Relaxed surfaces of TeGe2Se (R3m)

Miller indices refer to the conventional cell with roughly a = 4.0 Å, c = 21.1 Å. A slab's termination, or an adsorbate's site, needn't be the most stable one. Unless it was free, the lattice is the bulk crystal's, which may come from another functional.

A (10-14) slab (10 Ge, 5 Se and 5 Te atoms), relaxed in r2SCAN with the first 4 atoms held:
20
Lattice="4.057 0 0 0 8.6386 0 0 0 26.3718" pbc="T T F"
Se 0 4.414 13.034
Te 0 0.029 13.076
Ge 2.028 1.929 13.244
Ge 2.028 6.103 13.338
Te 0 4.45 7.218
Se 0 0.223 7.445
Ge 2.028 6.298 7.416
Ge 2.028 1.866 7.548
Ge 0 4.029 10.033
Ge 0 8.509 10.016
Se 2.028 2.317 10.093
Te 2.028 6.579 10.188
Te 2.028 2.181 16.117
Ge 0 4.113 16.118
Se 2.028 6.567 16.195
Ge 0 8.296 16.173
Se 0 0.079 18.835
Ge 2.028 6.229 18.788
Ge 2.028 1.674 18.881
Te 0 4.378 18.948

A (11-20) slab (14 Ge, 7 Se and 7 Te atoms), relaxed in r2SCAN:
28
Lattice="7.0269 0 0 2.3423 7.2581 0 0 0 26.431" pbc="T T F"
Te 0.052 0.065 7.048
Se 4.742 3.782 7.249
Ge 2.158 1.707 7.283
Ge 6.782 5.054 7.317
Ge 3.433 5.202 8.86
Te 3.544 0.002 9.043
Ge 5.896 1.577 9.014
Se 1.22 3.612 8.97
Te 0.057 0.05 11.178
Ge 2.336 1.427 11.231
Se 4.81 3.71 11.265
Ge 6.976 4.881 11.315
Ge 5.894 1.604 13.215
Se 1.237 3.583 13.215
Ge 3.638 4.972 13.215
Te 5.952 7.142 13.215
Ge 6.976 4.881 15.116
Ge 2.336 1.427 15.2
Se 4.81 3.71 15.166
Te 0.057 0.05 15.253
Te 3.544 0.002 17.388
Ge 5.896 1.577 17.417
Se 1.22 3.612 17.461
Ge 3.433 5.202 17.571
Ge 2.158 1.707 19.148
Ge 6.782 5.054 19.114
Se 4.742 3.782 19.182
Te 0.052 0.065 19.383

A (10-17) slab (14 Ge, 7 Se and 7 Te atoms), relaxed in r2SCAN with the first 12 atoms held:
28
Lattice="4.057 0 0 -2.0285 10.9494 0 0 0 29.6907" pbc="T T F"
Ge 2.028 4.955 11.788
Te 0 3.08 12.139
Ge 2.028 0.681 13.082
Se 2.028 9.922 13.245
Ge 0 7.586 14.117
Te 2.028 5.711 14.468
Ge 0 3.312 15.411
Se 2.028 1.604 15.574
Ge 2.028 10.216 16.446
Te 0 8.342 16.797
Ge 2.028 5.942 17.74
Se 0 4.234 17.903
Ge -0.005 10.437 7.325
Te 2.022 8.619 7.585
Ge -0.004 6.148 8.626
Se 2.021 4.568 8.94
Ge 0.004 2.278 9.504
Te 2.025 0.393 9.972
Ge 2.029 8.907 10.534
Se -0.005 7.252 10.967
Ge 2.035 1.864 18.769
Te 0.003 0.014 19.238
Ge 0.004 8.53 19.918
Se 2.029 6.905 20.197
Ge 0.004 4.568 20.603
Te 2.031 2.86 21.339
Ge 0.004 0.04 22.083
Se 0.004 9.416 22.351

A (1 0 -1 10) slab (14 Ge, 7 Se and 7 Te atoms), relaxed in r2SCAN with the first 12 atoms held:
28
Lattice="4.057 0 0 0 13.7782 0 0 0 26.0276" pbc="T T F"
Ge 0 0.653 10.832
Ge 2.028 7.451 10.979
Se 0 5.795 11.428
Te 2.028 12.642 11.494
Ge 2.028 3.639 12.682
Ge 0 10.437 12.83
Te 0 1.851 13.345
Se 2.028 8.781 13.279
Ge 0 6.626 14.533
Ge 2.028 13.424 14.68
Se 0 11.767 15.129
Te 2.028 4.837 15.196
Ge 0 8.358 7.31
Ge 2.028 1.604 7.534
Te 2.028 6.612 7.823
Se 0 0.071 7.991
Ge 2.028 11.438 9.043
Ge 0 4.515 9.233
Se 2.028 2.862 9.846
Te 0 9.655 9.786
Ge 0 2.531 16.345
Ge 2.028 9.518 16.272
Se 2.028 0.962 16.892
Te 0 7.807 17.012
Ge 0 12.445 17.771
Ge 2.028 5.271 18.052
Se 0 3.775 18.596
Te 2.028 10.853 18.689
